Relaxed point defects in VFO2 (Cc)

Each is one defect in a periodic cell, named by the atoms that it adds and removes. Nearby atoms may have rearranged, and its site needn't be the most stable one. Unless it was free, the lattice is the bulk crystal's, which may come from another functional.

F in place of one O atom (F43O83V42, charge +1), loosely relaxed in r2SCAN:
168
Lattice="12.4522 0 -4.308 -7.4207 7.4651 -8.4 7.4207 7.4651 8.4" pbc="T T T"
O 4.103 7.259 -11.998
V 3.233 6.279 -10.322
O 7.088 5.224 -9.9
O 2.477 7.677 -9.885
F 4.936 6.724 -9.53
O -1.846 7.68 -9.153
O 7.373 7.733 -9.173
V 6.226 6.16 -8.218
V 1.625 8.656 -8.206
O 5.477 4.762 -7.783
O 0.869 7.26 -7.763
O 5.507 9.747 -7.797
F 7.961 10.711 -7.471
F -1.307 5.742 -7.389
F 7.942 5.729 -7.45
F -5.873 8.238 -7.374
F 3.329 8.217 -7.417
O 1.147 4.757 -7.055
O 5.765 7.233 -7.067
O 1.152 9.736 -7.064
O -3.475 7.302 -7.041
V 4.633 3.789 -6.098
V 0.006 6.285 -6.085
V 9.251 6.275 -6.141
V 4.635 8.765 -6.111
V 9.251 11.249 -6.144
V -4.594 8.751 -6.034
O 8.501 2.704 -5.696
O 3.886 5.195 -5.662
O 8.494 7.674 -5.699
O 3.888 10.167 -5.673
O 8.498 12.645 -5.698
O -0.74 7.686 -5.641
F 10.961 1.743 -5.357
F 10.961 6.722 -5.364
F 10.952 11.689 -5.358
F 6.346 4.229 -5.323
F 1.718 6.73 -5.3
F -2.883 9.212 -5.298
F 6.349 9.195 -5.316
F 1.729 11.709 -5.297
O 8.786 5.206 -4.991
O 4.176 7.699 -4.951
O 8.771 10.168 -5
O 4.164 2.718 -4.949
O -0.457 5.213 -4.933
O -0.447 10.185 -4.945
V 12.269 6.177 -4.057
V 12.269 1.193 -4.049
V -1.596 3.689 -3.954
V 7.655 3.662 -4.026
V 3.016 6.177 -4.005
V -1.59 8.659 -3.961
V 7.663 8.655 -4.027
V 3.037 11.15 -3.984
V 12.261 11.15 -4.044
V 7.651 13.622 -4.017
O 6.903 2.265 -3.59
O 2.282 4.773 -3.552
O 11.527 4.775 -3.611
O 6.901 7.23 -3.559
O 11.512 9.749 -3.602
O 6.897 12.222 -3.566
O -2.35 7.266 -3.52
O 2.281 9.752 -3.547
F 0.116 3.244 -3.177
F 9.362 3.233 -3.247
F 4.753 5.711 -3.213
F 0.117 8.225 -3.178
F 9.353 8.211 -3.247
F 4.748 10.702 -3.211
F 9.355 13.189 -3.24
O 11.804 2.268 -2.902
O 7.188 4.734 -2.866
O 11.807 7.247 -2.902
O 7.198 9.71 -2.874
O 11.793 12.222 -2.895
O 2.569 2.266 -2.835
O -2.061 4.761 -2.803
O 2.574 7.245 -2.84
O -2.061 9.739 -2.819
O 2.569 12.222 -2.837
V 6.084 6.31 -1.999
V 6.041 1.279 -1.911
V 1.419 3.788 -1.875
V 10.66 3.789 -1.931
V 1.421 8.778 -1.87
V 10.66 8.77 -1.923
V 6.035 11.27 -1.897
V 1.411 13.749 -1.868
O 14.556 2.719 -1.552
O 5.287 2.681 -1.485
O 9.904 5.188 -1.492
O 5.286 7.638 -1.508
O 14.501 7.726 -1.51
O 9.895 10.162 -1.486
O 0.681 5.192 -1.429
O 0.673 10.174 -1.418
O 5.267 12.647 -1.442
F 12.37 4.229 -1.157
F 7.74 1.735 -1.124
F 3.151 4.251 -1.084
F 7.722 6.71 -1.121
F 3.14 9.224 -1.085
F 12.351 9.224 -1.123
F 7.736 11.695 -1.115
F 3.124 14.196 -1.091
O 10.191 2.717 -0.782
O 5.571 5.166 -0.768
O 14.818 5.234 -0.846
O 10.18 7.688 -0.787
O 5.568 10.163 -0.767
O 14.788 10.217 -0.785
O 10.182 12.67 -0.776
O 0.959 2.723 -0.718
O 0.958 7.702 -0.722
O 0.947 12.676 -0.718
V 13.673 3.679 0.148
V 4.591 3.901 0.099
V 9.063 6.158 0.198
V 4.429 8.713 0.24
V 13.654 8.669 0.187
V 9.048 11.148 0.203
V 4.415 13.666 0.229
F 3.725 2.342 0.565
O 8.289 4.764 0.624
O 12.907 7.266 0.616
O 8.293 9.748 0.639
O 3.701 7.286 0.664
O 3.664 12.275 0.69
F 6.127 3.238 0.978
F 10.756 5.717 0.981
F 1.55 5.757 1.019
F 6.136 8.241 0.981
F 15.367 8.228 0.95
F 10.747 10.706 0.992
F 1.52 10.724 1.053
O 4.041 4.779 1.335
O 13.21 4.756 1.295
O 8.58 7.237 1.333
O 13.189 9.735 1.342
O 3.956 9.753 1.4
V 7.461 3.798 2.322
V 2.809 6.346 2.343
V 12.064 6.275 2.293
V 7.438 8.779 2.314
V 16.675 8.768 2.263
V 2.803 11.285 2.375
O 6.68 5.187 2.742
O 11.304 7.669 2.733
O 6.677 10.17 2.76
F 4.525 6.741 3.118
F 13.771 6.71 3.073
F 9.142 9.212 3.102
F 4.517 11.711 3.138
O 11.601 5.197 3.439
O 16.206 7.692 3.408
O 6.965 7.693 3.451
V 5.827 6.178 4.441
V 10.445 8.656 4.412
O 5.073 4.781 4.884
O 9.688 7.259 4.851
O 5.073 9.756 4.888
F 7.533 5.731 5.217
F 12.159 8.195 5.183
O 14.602 7.232 5.528
O 5.359 7.251 5.588
O 8.082 7.682 6.974

O in place of one F atom (F41O85V42, charge -1), relaxed in r2SCAN:
168
Lattice="12.4522 0 -4.308 -7.4207 7.4651 -8.4 7.4207 7.4651 8.4" pbc="T T T"
O 4.053 7.24 -11.965
V 3.232 6.313 -10.334
O 7.087 5.182 -9.922
O 2.457 7.693 -9.872
F 4.921 6.74 -9.512
O 7.365 7.658 -9.153
O -1.859 7.696 -9.143
V 6.25 6.213 -8.22
V 1.619 8.655 -8.195
O 5.507 4.79 -7.794
O 0.864 7.255 -7.762
O 5.472 9.735 -7.777
F -1.285 5.722 -7.396
F 7.949 5.714 -7.431
F 3.323 8.209 -7.406
F 7.944 10.701 -7.425
O -5.957 8.246 -7.287
O 1.167 4.757 -7.06
O -3.468 7.223 -7.012
O 5.771 7.253 -7.044
O 1.149 9.727 -7.045
V 4.646 3.804 -6.125
V 0.011 6.277 -6.084
V 9.249 6.28 -6.137
V -4.746 8.719 -6.086
V 4.63 8.767 -6.1
V 9.25 11.249 -6.134
O 8.513 2.704 -5.679
O 3.886 5.197 -5.675
O 8.496 7.68 -5.694
O 3.878 10.17 -5.668
O 8.504 12.653 -5.695
O -0.734 7.675 -5.638
F 10.968 1.714 -5.367
F 10.957 6.724 -5.357
F 10.958 11.698 -5.354
F 6.347 4.236 -5.33
F 1.723 6.719 -5.305
F -2.899 9.174 -5.273
F 6.338 9.216 -5.315
F 1.722 11.701 -5.304
O 4.173 2.723 -4.981
O 8.787 5.208 -4.983
O 8.786 10.181 -4.978
O -0.454 5.204 -4.934
O 4.161 7.699 -4.947
O -0.458 10.192 -4.93
V -1.594 3.68 -3.954
V 7.643 3.675 -4.016
V 3.02 6.167 -3.991
V 12.261 6.167 -4.049
V -1.651 8.661 -3.981
V 7.647 8.655 -4.016
V 3.023 11.146 -3.993
V 12.263 11.148 -4.041
V 7.648 13.634 -4.015
V 12.338 1.157 -3.939
O 6.883 2.279 -3.575
O 2.271 4.767 -3.555
O 11.502 4.776 -3.608
O 6.891 7.255 -3.581
O 2.269 9.748 -3.554
O 11.512 9.742 -3.611
O 6.888 12.233 -3.584
O -2.355 7.246 -3.505
F 0.117 3.241 -3.189
F 9.331 3.238 -3.223
F 4.728 5.724 -3.208
F 0.093 8.233 -3.19
F 9.354 8.211 -3.234
F 4.732 10.701 -3.212
F 9.336 13.181 -3.225
O 11.75 2.29 -2.878
O 7.169 4.752 -2.871
O 11.8 7.244 -2.899
O 7.18 9.726 -2.865
O 11.799 12.209 -2.885
O 2.558 2.264 -2.848
O -2.06 4.747 -2.798
O 2.547 7.238 -2.842
O -2.081 9.728 -2.807
O 2.56 12.219 -2.843
V 6.03 1.303 -1.892
V 1.406 3.79 -1.862
V 10.658 3.761 -1.92
V 6.035 6.275 -1.899
V 1.396 8.769 -1.879
V 10.667 8.765 -1.929
V 6.036 11.259 -1.903
V 1.41 13.746 -1.858
O 14.503 2.707 -1.455
O 9.907 5.178 -1.493
O 5.282 7.677 -1.464
O 14.528 7.687 -1.517
O 9.91 10.163 -1.493
O 5.283 12.655 -1.462
O 5.273 2.699 -1.449
O 0.662 5.197 -1.422
O 0.656 10.171 -1.433
F 7.733 1.747 -1.104
F 3.117 4.227 -1.08
F 12.35 4.238 -1.129
F 7.745 6.716 -1.122
F 3.114 9.207 -1.094
F 12.371 9.206 -1.14
F 7.744 11.699 -1.121
F 3.124 14.184 -1.085
O 10.177 2.711 -0.755
O 14.805 5.22 -0.795
O 10.196 7.692 -0.78
O 5.566 10.184 -0.755
O 14.81 10.182 -0.804
O 10.187 12.674 -0.796
O 0.92 2.726 -0.723
O 5.567 5.207 -0.747
O 0.943 7.699 -0.722
O 0.947 12.665 -0.71
V 4.415 3.677 0.24
V 13.663 3.652 0.16
V 9.057 6.158 0.183
V 4.422 8.658 0.216
V 13.688 8.66 0.173
V 9.058 11.156 0.184
V 4.418 13.632 0.234
O 8.298 4.765 0.631
O 12.927 7.262 0.608
O 8.306 9.754 0.626
O 3.675 2.287 0.699
O 3.673 7.259 0.659
O 3.673 12.224 0.667
F 6.134 3.244 1.007
F 1.516 5.727 1.045
F 10.761 5.721 0.971
F 6.137 8.217 0.993
F 15.391 8.229 0.962
F 1.518 10.694 1.039
F 10.764 10.712 0.964
O 13.206 4.752 1.304
O 8.585 7.238 1.329
O 13.208 9.736 1.315
O 3.951 4.759 1.385
O 3.963 9.726 1.372
V 7.43 3.792 2.318
V 12.069 6.268 2.281
V 7.44 8.769 2.304
V 16.712 8.775 2.299
V 2.821 6.279 2.358
V 2.819 11.26 2.352
O 11.314 7.669 2.723
O 6.683 5.196 2.757
O 6.686 10.165 2.75
F 4.532 6.724 3.128
F 13.768 6.719 3.07
F 9.149 9.208 3.086
F 4.528 11.702 3.133
O 11.594 5.201 3.433
O 16.204 7.688 3.422
O 6.976 7.697 3.457
V 5.829 6.165 4.443
V 10.448 8.658 4.402
O 9.693 7.263 4.848
O 5.075 4.768 4.887
O 5.077 9.747 4.882
F 7.537 5.724 5.221
F 12.152 8.217 5.19
O 14.592 7.24 5.534
O 5.358 7.237 5.589
O 8.076 7.667 6.989
